Relaxed point defects in BaZnAs2O7 (P21/c)

Each is one defect in a periodic cell, named by the atoms that it adds and removes. Nearby atoms may have rearranged, and its site needn't be the most stable one. Unless it was free, the lattice is the bulk crystal's, which may come from another functional.

As in place of one O atom (As17Ba8O55Zn8, charge -1), loosely relaxed in r2SCAN:
88
Lattice="5.6442 -8.5562 0.0042 5.6442 8.5562 0.0042 0.0131 0 13.3703" pbc="T T T"
O 3.518 -3.014 0.177
O 9.159 -3.036 0.214
As 1.863 -2.7 0.155
As 7.505 -2.702 0.162
O 1.654 -0.964 0.441
O 7.335 -0.966 0.472
O 4.594 2.885 1.288
O 4.583 -5.732 1.351
Zn 6.59 -5.533 1.533
O 6.749 -3.481 1.465
Zn 6.61 3.028 1.537
O 6.762 5.073 1.464
As 1.402 -0.281 2.047
O 1.882 1.327 1.968
O 7.555 1.337 1.974
As 7.07 -0.269 2.068
O 5.469 -0.493 2.458
O 5.448 8.048 2.454
Ba 4.441 -2.937 2.824
Ba 4.422 5.601 2.847
O 2.477 -1.052 3.093
O 8.135 -1.021 3.144
O 5.942 3.266 3.533
O 5.98 -5.289 3.557
Ba 4.046 1.312 3.805
Ba 9.73 1.315 3.826
O 8.594 3.761 3.979
O 3.013 3.765 4.095
As 7.089 -4.543 4.595
As 7.052 4.022 4.562
O 6.642 -2.927 4.682
O 6.587 5.637 4.676
O 1.606 0.789 5.149
Zn 1.95 -1.265 5.169
Zn 7.531 -1.217 5.17
O 7.387 0.841 5.181
O 3.936 -1.008 5.301
O 9.553 -1.382 5.376
O 6.97 -5.253 6.204
O 6.905 3.338 6.172
O 4.96 1.451 6.439
O 4.943 -7.168 6.529
As 6.617 -6.965 6.502
As 6.629 1.608 6.489
As 4.022 -3.751 6.598
As 4.678 -1.534 6.773
O 6.352 -1.107 6.81
As 4.701 6.965 6.847
O 6.351 7.294 6.876
O 4.503 5.234 7.154
O 1.792 1.362 7.953
O 7.418 1.426 7.972
O 9.572 -0.806 8.138
O 4.052 -0.706 8.153
Zn 3.815 1.271 8.172
Zn 9.424 1.223 8.274
O 4.723 2.951 8.697
As 4.242 4.559 8.769
As 4.21 -4.123 8.878
O 4.653 -5.776 9.026
O 8.291 -3.771 9.178
Ba 1.684 -1.366 9.517
Ba 7.178 -1.335 9.497
O 2.781 -3.789 9.73
O 5.401 -3.325 9.831
O 5.319 5.321 9.824
O 3.176 1.016 10.231
O 8.719 0.92 10.285
Ba 6.892 -5.639 10.524
Ba 6.864 2.916 10.548
O 5.795 -8.136 10.834
O 5.837 0.473 10.904
As 9.855 0.204 11.306
As 4.239 0.254 11.301
O 9.362 -1.399 11.427
O 3.756 -1.349 11.409
Zn 4.67 -3.088 11.769
Zn 4.7 5.512 11.85
O 4.513 3.467 11.89
O 4.635 -5.129 11.994
O 6.713 -2.898 12.071
O 6.693 5.645 12.08
O 9.661 0.904 12.92
O 3.984 0.951 12.904
As 9.464 2.633 13.238
As 3.784 2.682 13.202
O 2.128 2.989 13.191
O 7.812 2.971 13.189

As in place of one O atom (As17Ba8O55Zn8, charge +2, atomic moments summing to 0.8 μB), loosely relaxed in r2SCAN:
88
Lattice="5.6442 -8.5562 0.0042 5.6442 8.5562 0.0042 0.0131 0 13.3703" pbc="T T T"
As 1.841 -2.679 0.134
O 3.501 -2.948 0.17
As 7.574 -2.634 0.176
O 9.217 -3.002 0.253
O 1.552 -0.939 0.346
O 7.369 -0.9 0.463
O 4.579 -5.626 1.338
O 4.61 2.856 1.338
Zn 6.586 -5.457 1.498
O 6.817 -3.413 1.477
Zn 6.628 3.063 1.478
O 6.761 5.102 1.46
As 1.374 -0.242 1.948
O 1.827 1.373 1.952
O 7.615 1.43 1.965
As 7.124 -0.178 2.052
O 5.532 -0.381 2.491
O 5.477 8.02 2.506
Ba 4.469 -2.852 2.661
O 2.54 -1.012 2.912
Ba 4.405 5.602 2.899
O 8.22 -0.907 3.121
O 6.023 -5.19 3.536
O 6.138 3.341 3.599
Ba 4.024 1.421 3.797
Ba 9.782 1.387 3.765
O 3.138 -4.564 4.457
O 6.543 -2.699 4.481
As 6.973 -4.321 4.625
O 2.943 3.869 4.567
Zn 2.03 -1.264 4.812
As 7.102 4.096 4.751
O 6.605 5.705 4.887
Zn 7.537 -1.071 5.062
O 3.976 -1.125 5.158
O 1.483 0.641 5.15
O 7.441 0.95 5.244
O 9.53 -1.4 5.393
O 6.239 -4.695 6.24
O 6.848 3.388 6.324
As 4.593 -4.035 6.481
O 4.971 1.325 6.463
O 4.826 -7.24 6.599
As 4.765 -1.522 6.615
As 6.624 1.634 6.56
As 0.771 0.781 6.674
O 6.413 -1.165 6.784
As 10.18 -1.621 6.915
O 6.199 7.526 7.025
O 4.643 5.234 7.195
O 1.782 1.292 7.899
O 3.923 -0.906 7.959
O 7.355 1.404 8.057
O 9.394 -0.876 8.191
Zn 3.808 1.181 8.165
Zn 9.309 1.153 8.371
O 4.702 2.897 8.672
As 4.229 4.5 8.787
As 4.282 -4.306 8.907
O 4.732 -5.919 9.072
O 2.681 -3.909 9.142
O 8.258 -3.813 9.09
Ba 7.173 -1.377 9.645
Ba 1.689 -1.454 9.677
O 5.338 -3.382 9.846
O 5.272 5.273 9.865
O 3.216 0.923 10.162
O 8.713 0.92 10.347
Ba 6.982 -5.694 10.596
Ba 6.851 2.917 10.56
O 5.799 -8.149 10.821
O 5.865 0.51 10.959
As 4.268 0.246 11.311
As 9.874 0.207 11.35
O 3.848 -1.383 11.375
O 9.378 -1.392 11.485
Zn 4.766 -3.055 11.911
O 4.534 3.442 11.933
Zn 4.707 5.497 11.886
O 4.627 -5.075 11.96
O 6.726 5.606 12.037
O 6.77 -2.87 12.086
O 3.905 0.931 12.896
O 9.735 0.954 12.949
As 3.797 2.667 13.242
As 9.474 2.678 13.222
O 2.154 3.033 13.22
O 7.825 3.014 13.152

As in place of one O atom (As17Ba8O55Zn8, charge +4, atomic moments summing to 0.8 μB), loosely relaxed in r2SCAN:
88
Lattice="5.6442 -8.5562 0.0042 5.6442 8.5562 0.0042 0.0131 0 13.3703" pbc="T T T"
O 3.526 -3.053 0.23
O 9.179 -2.998 0.158
As 1.874 -2.74 0.164
As 7.524 -2.685 0.154
O 1.655 -1.003 0.418
O 7.311 -0.95 0.419
O 4.607 -5.616 1.318
O 4.569 2.913 1.317
Zn 6.584 3.013 1.433
Zn 6.632 -5.547 1.526
O 6.83 -3.471 1.48
O 6.732 5.049 1.451
As 1.4 -0.352 2.026
As 7.03 -0.286 2.023
O 1.86 1.26 2.006
O 7.472 1.339 1.988
O 5.456 -0.562 2.473
O 5.481 7.916 2.519
Ba 4.486 -3.011 2.829
Ba 4.346 5.53 2.755
O 2.471 -1.166 3.076
O 8.129 -1.033 3.085
O 6.059 -5.292 3.534
O 5.987 3.336 3.517
Ba 9.724 1.303 3.561
Ba 4.093 1.331 3.702
O 8.72 3.69 4.252
O 3.057 3.772 4.336
As 7.089 -4.537 4.636
As 7.13 3.726 4.649
O 6.597 -2.943 4.832
Zn 2.048 -1.206 4.977
Zn 7.517 -1.231 5.017
O 1.859 0.763 5.21
O 7.347 0.819 5.204
O 6.75 5.407 5.22
O 3.969 -1.393 5.326
O 9.552 -1.234 5.372
O 6.68 -5.295 6.218
O 6.732 3.143 6.249
O 5.115 -7.56 6.408
O 4.832 1.209 6.529
As 1.152 1.574 6.494
As 6.512 1.263 6.611
As 10.364 -0.716 6.719
As 4.717 -1.476 6.827
O 6.349 -0.962 6.858
O 6.345 7.201 6.871
As 6.511 5.268 7.033
O 4.772 -3.235 7.103
O 4.754 5.116 7.142
O 1.759 1.334 8.026
O 3.847 -0.883 8.148
O 7.307 1.324 8.098
O 9.648 -0.577 8.219
Zn 3.779 1.186 8.333
O 4.656 -5.595 8.467
Zn 9.229 1.377 8.548
As 4.29 -3.945 8.642
O 4.724 2.865 8.756
As 4.255 4.477 8.759
O 8.3 -3.745 9.004
Ba 7.285 -1.331 9.659
O 5.265 -3.279 9.845
O 5.356 5.263 9.79
Ba 1.561 -1.21 9.854
O 3.154 0.984 10.301
O 8.726 1.064 10.427
Ba 6.944 -5.535 10.58
Ba 6.798 2.907 10.657
O 5.788 -7.896 10.836
O 5.83 0.49 10.893
O 3.78 -1.369 11.441
O 9.526 -1.325 11.371
As 4.256 0.246 11.365
As 9.902 0.309 11.399
O 4.541 -5.077 11.89
O 4.491 3.46 11.901
Zn 4.735 5.512 11.888
Zn 4.729 -3.032 11.958
O 6.763 5.6 12.04
O 6.735 -2.916 12.052
O 4.021 0.941 12.959
O 9.713 0.963 13.006
As 3.777 2.671 13.223
As 9.469 2.713 13.222
O 2.121 2.965 13.203
O 7.806 2.982 13.175

As in place of one Ba atom (As17Ba7O56Zn8, charge +1), loosely relaxed in r2SCAN:
88
Lattice="5.6442 -8.5562 0.0042 5.6442 8.5562 0.0042 0.0131 0 13.3703" pbc="T T T"
O 9.175 -2.983 0.224
O 3.494 -2.929 0.219
As 7.52 -2.677 0.204
As 1.836 -2.623 0.188
O 1.535 -0.927 0.496
O 7.43 -0.895 0.565
O 4.528 -5.562 1.277
O 4.585 2.872 1.302
O 6.747 -3.394 1.523
Zn 6.555 3.084 1.47
O 6.779 5.087 1.494
Zn 6.519 -5.52 1.566
O 1.838 1.364 1.933
As 1.276 -0.21 2.109
As 7.07 -0.379 2.173
O 7.61 1.304 2.357
O 5.464 -0.516 2.513
O 10.99 -0.453 2.562
Ba 4.31 -3.007 2.899
Ba 4.447 5.634 2.888
O 2.409 -0.965 3.133
O 8.146 -1.03 3.294
O 5.89 -5.304 3.512
O 5.935 3.221 3.546
Ba 3.932 1.346 3.738
As 8.841 1.332 3.833
O 8.605 3.151 4.041
O 2.936 3.808 4.146
O 7.142 5.487 4.532
As 6.974 -4.582 4.574
As 7.095 3.847 4.579
O 6.478 -2.972 4.715
Zn 1.927 -1.171 5.142
O 7.52 0.839 5.12
O 1.776 0.837 5.243
Zn 7.596 -1.48 5.252
O 3.944 -1.352 5.345
O 9.547 -1.529 5.415
O 6.739 -5.238 6.191
O 6.958 3.286 6.212
O 5.047 1.299 6.355
O 4.945 -7.366 6.512
As 6.579 -6.965 6.501
As 6.681 1.556 6.513
As 4.747 -1.523 6.814
O 6.407 -1.145 6.821
O 6.409 7.169 6.777
As 4.745 6.913 6.862
O 4.608 -3.244 7.165
O 4.578 5.178 7.176
O 7.502 1.31 7.938
O 1.75 1.402 7.972
O 4.013 -0.72 8.111
O 9.699 -0.856 8.193
Zn 9.535 1.236 8.236
Zn 3.748 1.29 8.201
O 4.762 -5.568 8.633
O 4.784 2.902 8.631
As 4.275 -3.964 8.75
As 4.284 4.509 8.773
O 2.664 -3.748 9.102
O 8.332 -3.803 9.184
Ba 1.619 -1.3 9.508
Ba 7.283 -1.318 9.577
O 5.347 5.264 9.849
O 5.313 -3.217 9.861
O 8.853 1.027 10.207
O 3.168 1.064 10.207
Ba 6.86 -5.574 10.518
Ba 6.926 2.988 10.533
O 5.862 -8.047 10.844
O 5.837 0.533 10.884
As 4.234 0.309 11.28
As 9.921 0.277 11.291
O 3.74 -1.296 11.377
O 9.419 -1.323 11.416
Zn 4.715 5.541 11.847
O 4.38 -5.025 11.854
Zn 4.669 -2.975 11.866
O 4.529 3.498 11.913
O 6.697 -2.804 12.119
O 6.722 5.653 12.09
O 3.934 0.988 12.882
O 9.701 0.987 12.89
As 3.764 2.715 13.203
As 9.409 2.699 13.199
O 2.12 3.093 13.217
O 7.72 2.839 13.254

As in place of one Zn atom (As17Ba8O56Zn7, charge +3), loosely relaxed in r2SCAN:
88
Lattice="5.6442 -8.5562 0.0042 5.6442 8.5562 0.0042 0.0131 0 13.3703" pbc="T T T"
O 3.506 -3.061 0.188
O 9.151 -2.944 0.162
As 1.852 -2.713 0.2
As 7.485 -2.684 0.169
O 1.73 -0.978 0.494
O 7.231 -0.966 0.466
O 4.602 -5.766 1.225
O 4.573 2.894 1.339
Zn 6.61 -5.558 1.513
O 6.778 -3.506 1.464
O 6.756 5.072 1.513
Zn 6.584 3.014 1.566
O 1.878 1.308 2.01
O 7.551 1.327 1.956
As 1.403 -0.302 2.089
As 7.032 -0.269 2.077
O 5.449 -0.467 2.541
O 5.445 7.993 2.455
Ba 4.43 -2.921 2.831
Ba 4.368 5.561 2.844
O 8.106 -1.048 3.136
O 2.46 -1.029 3.2
O 5.98 -5.297 3.506
O 5.983 3.254 3.587
Ba 9.72 1.332 3.676
Ba 4.002 1.323 3.813
O 8.653 3.83 4.173
O 2.977 3.758 4.341
As 7.003 -4.548 4.618
As 7.066 4.073 4.589
O 6.513 -2.949 4.733
O 6.515 5.647 4.794
Zn 7.506 -1.291 5.108
Zn 1.879 -1.257 5.16
O 1.468 0.793 5.212
O 7.452 0.798 5.165
O 3.886 -1.311 5.432
O 9.535 -1.278 5.412
O 6.595 -5.238 6.229
O 6.872 3.359 6.221
As 6.729 1.646 6.402
As 6.611 -6.934 6.581
O 5.134 1.233 6.635
O 4.852 -7.315 6.707
As 4.72 7.011 6.827
As 4.741 -1.571 6.857
O 6.407 -1.307 6.881
O 6.347 7.341 6.977
O 4.491 -3.344 7.12
O 4.358 5.373 7.241
O 7.761 1.49 7.863
O 1.797 1.404 8.009
O 4.045 -0.826 8.212
O 9.567 -0.593 8.165
As 9.462 1.231 8.213
Zn 3.869 1.245 8.31
O 4.6 -5.75 8.606
O 4.769 2.991 8.645
As 4.167 -4.023 8.685
As 4.235 4.571 8.827
O 2.577 -3.857 9.078
O 8.288 -3.796 9.262
Ba 7.097 -1.447 9.618
Ba 1.712 -1.349 9.637
O 5.289 -3.457 9.785
O 5.307 5.357 9.869
O 8.947 1.047 9.953
O 3.228 1.017 10.251
Ba 6.959 -5.588 10.64
Ba 6.841 3.055 10.637
O 5.847 -8.029 10.783
O 5.911 0.578 10.819
As 9.927 0.247 11.23
O 3.928 -1.347 11.342
O 9.361 -1.315 11.26
As 4.341 0.284 11.306
O 4.461 -5.096 11.829
Zn 4.702 -3.063 11.914
O 4.505 3.476 11.917
Zn 4.679 5.539 11.885
O 6.704 -2.931 12.06
O 6.698 5.673 12.097
O 9.426 0.972 12.707
O 4.084 0.936 12.915
As 3.813 2.659 13.233
As 9.385 2.71 13.17
O 2.154 2.943 13.203
O 7.737 3.035 13.209

As in place of one Zn atom (As17Ba8O56Zn7, charge +1), loosely relaxed in r2SCAN:
88
Lattice="5.6442 -8.5562 0.0042 5.6442 8.5562 0.0042 0.0131 0 13.3703" pbc="T T T"
O 3.509 -3.025 0.19
O 9.156 -2.998 0.189
As 1.854 -2.692 0.174
As 7.498 -2.691 0.172
O 1.687 -0.961 0.471
O 7.285 -0.961 0.461
O 4.588 -5.648 1.296
O 4.574 2.896 1.322
Zn 6.611 -5.537 1.538
O 6.764 -3.482 1.472
Zn 6.586 3.021 1.546
O 6.761 5.077 1.482
O 1.911 1.324 1.987
O 7.542 1.334 1.967
As 1.424 -0.282 2.08
As 7.051 -0.271 2.071
O 5.46 -0.49 2.501
O 5.471 8.035 2.477
Ba 4.437 -2.947 2.857
Ba 4.426 5.586 2.852
O 8.123 -1.039 3.129
O 2.484 -1.045 3.155
O 6.004 -5.312 3.535
O 6.017 3.236 3.575
Ba 9.722 1.322 3.74
Ba 4.061 1.32 3.836
O 3.018 3.775 4.181
O 8.688 3.785 4.156
As 7.071 -4.546 4.6
As 7.107 4.014 4.607
O 6.565 -2.948 4.719
O 6.592 5.605 4.758
Zn 1.879 -1.256 5.167
Zn 7.55 -1.294 5.152
O 1.727 0.783 5.216
O 7.479 0.766 5.226
O 9.552 -1.505 5.314
O 3.907 -1.313 5.389
O 6.836 -5.233 6.21
O 6.943 3.311 6.231
O 4.946 -7.219 6.416
As 6.625 -6.956 6.493
As 6.768 1.592 6.501
O 5.128 1.265 6.596
As 4.668 6.841 6.794
As 4.715 -1.52 6.85
O 6.381 -1.264 6.894
O 6.288 7.293 6.893
O 4.553 5.116 7.135
O 4.469 -3.257 7.159
O 9.416 -0.987 8.049
O 1.741 1.389 7.982
O 7.702 1.427 7.968
O 3.964 -0.762 8.17
Zn 3.78 1.267 8.267
As 9.573 1.195 8.354
O 4.543 -5.551 8.642
O 4.743 2.918 8.727
As 4.142 -3.897 8.751
As 4.234 4.522 8.766
O 8.271 -3.815 9.142
O 2.555 -3.679 9.167
Ba 7.186 -1.39 9.595
Ba 1.561 -1.254 9.559
O 5.254 -3.266 9.848
O 5.262 5.329 9.842
O 3.117 1.039 10.259
O 8.706 1.014 10.261
Ba 6.871 -5.561 10.557
Ba 6.85 3.037 10.582
O 5.718 -7.978 10.779
O 5.807 0.55 10.805
As 4.235 0.291 11.291
As 9.827 0.278 11.345
O 3.768 -1.321 11.386
O 9.373 -1.329 11.409
O 4.485 -5.078 11.877
Zn 4.685 -3.01 11.881
O 4.512 3.48 11.915
Zn 4.688 5.527 11.866
O 6.705 -2.911 12.07
O 6.701 5.672 12.078
O 4.025 0.959 12.908
O 9.608 0.977 12.923
As 3.787 2.681 13.223
As 9.415 2.727 13.219
O 2.126 2.979 13.186
O 7.757 3.011 13.197

As in place of one Zn atom (As17Ba8O56Zn7, charge +2, atomic moments summing to 0.9 μB), loosely relaxed in r2SCAN:
88
Lattice="5.6442 -8.5562 0.0042 5.6442 8.5562 0.0042 0.0131 0 13.3703" pbc="T T T"
O 3.507 -3.048 0.188
O 9.15 -2.973 0.185
As 1.854 -2.703 0.186
As 7.489 -2.686 0.173
O 1.711 -0.97 0.483
O 7.253 -0.962 0.463
O 4.591 -5.7 1.265
O 4.569 2.9 1.332
Zn 6.607 -5.546 1.526
O 6.765 -3.494 1.468
O 6.759 5.072 1.495
Zn 6.582 3.016 1.553
O 1.893 1.318 1.999
O 7.546 1.33 1.965
As 1.415 -0.292 2.084
As 7.04 -0.27 2.075
O 5.454 -0.477 2.525
O 5.459 8.011 2.463
Ba 4.434 -2.934 2.841
Ba 4.397 5.569 2.852
O 8.113 -1.049 3.129
O 2.472 -1.037 3.178
O 5.989 -5.304 3.52
O 6.001 3.243 3.581
Ba 9.723 1.322 3.702
Ba 4.032 1.319 3.83
O 8.672 3.803 4.156
O 2.997 3.764 4.272
As 7.033 -4.551 4.612
As 7.09 4.038 4.598
O 6.536 -2.952 4.728
O 6.558 5.621 4.779
Zn 7.527 -1.295 5.124
Zn 1.88 -1.257 5.162
O 1.574 0.791 5.195
O 7.475 0.777 5.189
O 9.547 -1.404 5.353
O 3.895 -1.293 5.415
O 6.695 -5.242 6.219
O 6.923 3.331 6.227
As 6.609 -6.955 6.539
As 6.77 1.614 6.453
O 4.888 -7.283 6.572
O 5.149 1.253 6.623
As 4.695 6.925 6.804
As 4.729 -1.538 6.857
O 6.396 -1.282 6.885
O 6.317 7.325 6.93
O 4.473 -3.288 7.137
O 4.471 5.239 7.186
O 7.764 1.449 7.907
O 1.78 1.389 7.986
O 9.472 -0.79 8.086
O 4.012 -0.783 8.196
As 9.539 1.186 8.281
Zn 3.835 1.26 8.294
O 4.586 -5.632 8.615
As 4.153 -3.957 8.716
O 4.761 2.959 8.695
As 4.233 4.55 8.802
O 2.564 -3.764 9.124
O 8.275 -3.796 9.189
Ba 7.137 -1.415 9.613
Ba 1.641 -1.299 9.601
O 5.261 -3.345 9.821
O 5.277 5.353 9.861
O 8.797 1.007 10.112
O 3.172 1.032 10.26
Ba 6.914 -5.569 10.592
Ba 6.841 3.048 10.611
O 5.769 -7.999 10.746
O 5.857 0.569 10.814
As 4.288 0.292 11.303
As 9.872 0.261 11.283
O 3.846 -1.33 11.373
O 9.365 -1.325 11.352
O 4.471 -5.088 11.853
Zn 4.694 -3.038 11.895
O 4.507 3.482 11.919
Zn 4.682 5.535 11.886
O 6.706 -2.92 12.067
O 6.7 5.673 12.088
O 9.545 0.973 12.826
O 4.058 0.952 12.916
As 3.796 2.675 13.229
As 9.401 2.719 13.196
O 2.135 2.96 13.193
O 7.745 3.011 13.198
